Relaxed crystal structures

NiGeO2 (C2/m), relaxed in r2SCAN+U:
{"group": "C2/m", "cell": {"a": 5.789, "b": 3.021, "c": 10.917, "beta": 107.07}, "sites": [["Ni", "2a", 0, 0, 0], ["Ni", "2d", 0, 0.5, 0.5], ["Ge", "4i", 0.6422, 0, 0.2544], ["O", "4i", 0.3887, 0, 0.1022], ["O", "4i", 0.1267, 0, 0.395]]}
